Relaxed structures: R-3m Ca2AsI(10-11) on I-42d CuGaSe2(110)

4 cells of Ca2AsI(10-11) on 3 of CuGaSe2(110), with [01-1-1] along [1-10]; the film is strained by +3.1% and −3.3% in the plane and +0.2% along its normal. The learned potential PET-MAD placed the film on the substrate, for up to three pairs of terminations. DFT then relaxed up to 6 Å on each side of the interface, with the rest of the substrate held and the rest of the film rigid, and the same atoms of each slab alone.

The interface (20 As, 40 Ca, 36 Cu, 36 Ga, 20 I and 72 Se atoms), relaxed in r2SCAN+rVV10:
224
Lattice="4.6083 6.4309 0 -15.7654 6.4309 0 0 0 56" pbc="T T F"
Se -3.401 2.473 6.873
Se -12.375 8.904 6.873
Se -5.584 8.904 6.873
Se -7.937 5.7 7.215
Se -1.146 5.7 7.215
Se -10.12 12.131 7.215
Cu -8.285 3.41 7.819
Cu -1.493 3.41 7.819
Ga -12.689 6.819 7.793
Ga -5.898 6.819 7.793
Ga 0.893 6.818 7.793
Cu -10.468 9.84 7.819
Cu -4.291 3.028 9.015
Cu -13.265 9.459 9.015
Cu -6.474 9.459 9.015
Se 0.098 2.422 9.227
Se -11.276 5.522 9.223
Se -4.485 5.522 9.223
Se 2.306 5.522 9.223
Ga -9.042 6.434 9.212
Ga -2.25 6.434 9.212
Ga 4.541 6.434 9.212
Se -8.877 8.853 9.227
Se -2.086 8.853 9.227
Se -3.354 2.401 11.159
Ga -7.858 3.226 11.183
Ga -1.067 3.226 11.183
Se -7.863 5.647 11.203
Se -1.071 5.647 11.203
Cu -12.377 6.423 11.168
Cu -5.586 6.423 11.168
Cu 1.205 6.423 11.168
Se -12.328 8.832 11.159
Se -5.537 8.832 11.159
Ga -10.041 9.657 11.183
Se -10.045 12.078 11.203
Se -11.239 5.639 13.146
Se -4.448 5.639 13.146
Se 2.343 5.639 13.146
Cu 0 0 13.162
Se 0.021 2.399 13.177
Ga -4.487 3.215 13.162
Ga 2.304 3.215 13.162
Cu -8.974 6.431 13.162
Cu -2.183 6.431 13.162
Se -8.953 8.83 13.177
Se -2.161 8.83 13.177
Ga -6.67 9.646 13.162
Cu -7.883 3.215 15.139
Cu -1.091 3.215 15.139
Se -7.861 5.615 15.124
Se -1.07 5.615 15.124
Ga -12.37 6.431 15.139
Ga -5.579 6.431 15.139
Ga 1.213 6.431 15.139
Cu -10.066 9.646 15.139
Se -10.044 12.045 15.124
Se -3.356 2.424 15.155
Se -12.331 8.855 15.155
Se -5.539 8.855 15.155
Ga 0 0 17.117
Se 0.039 2.424 17.102
Cu -4.487 3.215 17.117
Cu 2.304 3.215 17.117
Se -11.257 5.615 17.133
Se -4.466 5.615 17.133
Se 2.326 5.615 17.133
Ga -8.974 6.431 17.117
Ga -2.183 6.431 17.117
Se -8.935 8.855 17.102
Se -2.144 8.855 17.102
Cu -6.67 9.646 17.117
Se -3.374 2.399 19.08
Ga -7.883 3.215 19.095
Ga -1.091 3.215 19.095
Se -7.843 5.639 19.11
Se -1.052 5.639 19.11
Cu -12.37 6.431 19.095
Cu -5.579 6.431 19.095
Cu 1.213 6.431 19.095
Se -12.348 8.83 19.08
Se -5.557 8.83 19.08
Ga -10.066 9.646 19.095
Se -10.026 12.07 19.11
Cu 0 0 21.073
Se 0.021 2.399 21.088
Ga -4.487 3.215 21.073
Ga 2.304 3.215 21.073
Se -11.239 5.639 21.058
Se -4.448 5.639 21.058
Se 2.343 5.639 21.058
Cu -8.974 6.431 21.073
Cu -2.183 6.431 21.073
Se -8.953 8.83 21.088
Se -2.161 8.83 21.088
Ga -6.67 9.646 21.073
Se -7.861 5.615 23.036
Se -1.07 5.615 23.036
Se -10.044 12.045 23.036
Se -3.356 2.424 23.066
Cu -7.883 3.215 23.051
Cu -1.091 3.215 23.051
Ga -12.37 6.431 23.051
Ga -5.579 6.431 23.051
Ga 1.213 6.431 23.051
Se -12.331 8.855 23.066
Se -5.539 8.855 23.066
Cu -10.066 9.646 23.051
Se -8.855 8.857 24.947
Se 0.037 2.406 24.982
Cu -4.563 3.239 24.998
Se -11.216 5.578 25.045
Se 2.388 5.591 25
Ga -15.704 6.42 25.024
Ga -8.949 6.433 25.038
Ga -2.233 6.466 24.983
Se -2.22 8.876 25.05
Se -4.516 5.643 25.096
Cu -13.47 9.62 25.092
Cu -6.57 9.585 25.202
Se -3.409 2.201 26.861
Ga -1.199 3.124 26.938
Se -0.984 5.542 26.903
Se -12.227 8.664 26.894
Ga -10.027 9.671 26.889
Se -7.865 5.642 27.04
Se -9.908 12.084 26.971
Cu 1.375 6.167 27.124
Cu -5.612 6.608 27.074
Ga -3.413 9.625 27.087
Cu -12.092 6.224 27.179
Se -5.697 8.976 27.379
Ga 2.027 3.75 27.888
Cu -2.545 6.59 28.257
Cu -0.288 0.184 28.468
Cu -9.575 6.368 28.544
Ga -4.626 3.201 28.68
Se -9.04 8.755 28.832
Se 0.134 2.508 28.905
Se -4.491 5.551 28.951
Se -2.208 8.759 29.018
Se 2.366 5.639 29.243
Se -11.684 5.819 29.471
Ga -7.01 9.833 29.737
I -3.297 2.46 30.876
I -8.295 5.086 30.906
Ca -1.779 5.279 30.981
Ca 2.018 3.356 31.335
Ca -9.847 7.864 31.418
Ca -5.623 6.475 31.462
As -7.035 8.972 32.024
As -11.166 10.21 32.355
As 0.586 5.375 32.521
As -3.146 7.206 32.473
Ca -4.423 9.574 33.346
Ca -8.64 11.103 33.298
Ca 3.212 6.125 33.414
Ca -0.554 7.827 33.465
I -14.31 7.7 34.015
I -6.293 4.654 34.333
I -10.343 6.237 34.282
I -2.411 2.887 34.497
Ca -3.526 6.141 35.106
Ca -7.488 7.773 35.078
Ca -11.5 9.319 35.093
Ca 0.301 4.489 35.202
As -8.862 10.091 36.043
As 2.948 5.233 36.145
As -4.946 8.521 36.071
As -0.991 6.89 36.178
Ca 1.597 7.628 37.122
Ca -2.344 9.235 37.122
Ca -6.286 10.843 37.122
Ca -10.227 12.451 37.122
I -0.215 2.754 37.982
I -4.156 4.362 37.982
I -8.098 5.97 37.982
I -12.039 7.577 37.982
Ca 2.576 4.318 38.842
Ca -1.366 5.926 38.842
Ca -5.307 7.533 38.842
Ca -9.249 9.141 38.842
As 1.212 6.681 39.851
As -2.729 8.288 39.851
As -6.67 9.896 39.851
As -10.612 11.504 39.851
Ca -0.817 1.006 40.86
Ca -4.759 2.613 40.86
Ca -8.7 4.221 40.86
Ca -12.641 5.829 40.86
I -1.962 4.171 41.721
I -5.904 5.779 41.721
I -9.845 7.386 41.721
I -13.786 8.994 41.721
Ca 0.828 5.735 42.581
Ca -3.113 7.342 42.581
Ca -7.054 8.95 42.581
Ca -10.996 10.558 42.581
As 3.407 6.49 43.589
As -0.535 8.097 43.589
As -4.476 9.705 43.589
As -8.418 11.313 43.589
Ca -6.502 4.03 44.545
Ca -14.385 7.245 44.545
Ca -2.539 2.441 44.581
Ca -10.422 5.657 44.581
I -3.646 5.611 45.424
I -11.528 8.827 45.424
I 0.243 4.04 45.455
I -7.639 7.256 45.455
Ca -0.818 7.223 46.302
Ca -8.701 10.439 46.302
Ca 2.995 5.567 46.433
Ca -4.888 8.782 46.433
As -6.877 3.037 47.258
As -14.76 6.253 47.258
As -2.878 1.631 47.38
As -10.761 4.847 47.38
Ca -0.206 2.157 48.094
Ca -4.409 3.908 48.072
Ca -8.089 5.372 48.094
Ca -12.291 7.124 48.072
I 2.431 3.534 49.144
I -5.451 6.749 49.144

The strained slab of R-3m Ca2AsI(10-11) alone (20 As, 40 Ca and 20 I atoms), relaxed in r2SCAN+rVV10:
80
Lattice="4.6083 6.4309 0 -15.7654 6.4309 0 0 0 32" pbc="T T F"
I -0.707 1.779 6.716
I -8.589 4.995 6.717
Ca 1.934 3.149 7.762
Ca -1.764 4.612 7.782
Ca -5.947 6.367 7.761
Ca -9.646 7.827 7.783
As -3.279 6.894 8.463
As -11.163 10.108 8.463
As 0.714 5.486 8.577
As -7.168 8.703 8.577
Ca 3.333 6.166 9.404
Ca -4.549 9.383 9.404
Ca -0.726 7.719 9.565
Ca -8.61 10.935 9.565
I -2.512 2.909 10.432
I -6.396 4.474 10.391
I -10.394 6.125 10.433
I -14.279 7.687 10.39
Ca 0.35 4.52 11.298
Ca -3.626 6.096 11.265
Ca -7.532 7.735 11.298
Ca -11.508 9.311 11.266
As 2.941 5.266 12.239
As -4.942 8.482 12.239
As -1.036 6.852 12.284
As -8.919 10.067 12.284
Ca 1.569 7.608 13.265
Ca -2.373 9.216 13.265
Ca -6.314 10.823 13.265
Ca -10.255 12.431 13.265
I -0.243 2.734 14.126
I -4.185 4.342 14.126
I -8.126 5.95 14.126
I -12.067 7.558 14.126
Ca 2.547 4.298 14.986
Ca -1.394 5.906 14.986
Ca -5.335 7.513 14.986
Ca -9.277 9.121 14.986
As 1.184 6.661 15.994
As -2.757 8.269 15.994
As -6.699 9.876 15.994
As -10.64 11.484 15.994
Ca -0.845 0.986 17.004
Ca -4.787 2.594 17.004
Ca -8.728 4.202 17.004
Ca -12.67 5.809 17.004
I -1.991 4.151 17.864
I -5.932 5.759 17.864
I -9.873 7.366 17.864
I -13.815 8.974 17.864
Ca 0.8 5.715 18.724
Ca -3.141 7.322 18.724
Ca -7.083 8.93 18.724
Ca -11.024 10.538 18.724
As 3.378 6.47 19.733
As -0.563 8.078 19.733
As -4.504 9.685 19.733
As -8.446 11.293 19.733
Ca -2.567 2.421 20.724
Ca -6.53 4.01 20.689
Ca -10.45 5.637 20.724
Ca -14.413 7.226 20.689
I 0.215 4.021 21.599
I -3.674 5.591 21.567
I -7.668 7.236 21.599
I -11.557 8.807 21.567
Ca -0.846 7.204 22.445
Ca -8.729 10.419 22.445
Ca 2.967 5.547 22.576
Ca -4.916 8.763 22.576
As -6.905 3.018 23.401
As -14.788 6.233 23.401
As -2.906 1.612 23.524
As -10.789 4.827 23.524
Ca -0.234 2.137 24.238
Ca -4.437 3.888 24.216
Ca -8.117 5.352 24.238
Ca -12.32 7.104 24.216
I 2.403 3.514 25.288
I -5.48 6.729 25.288
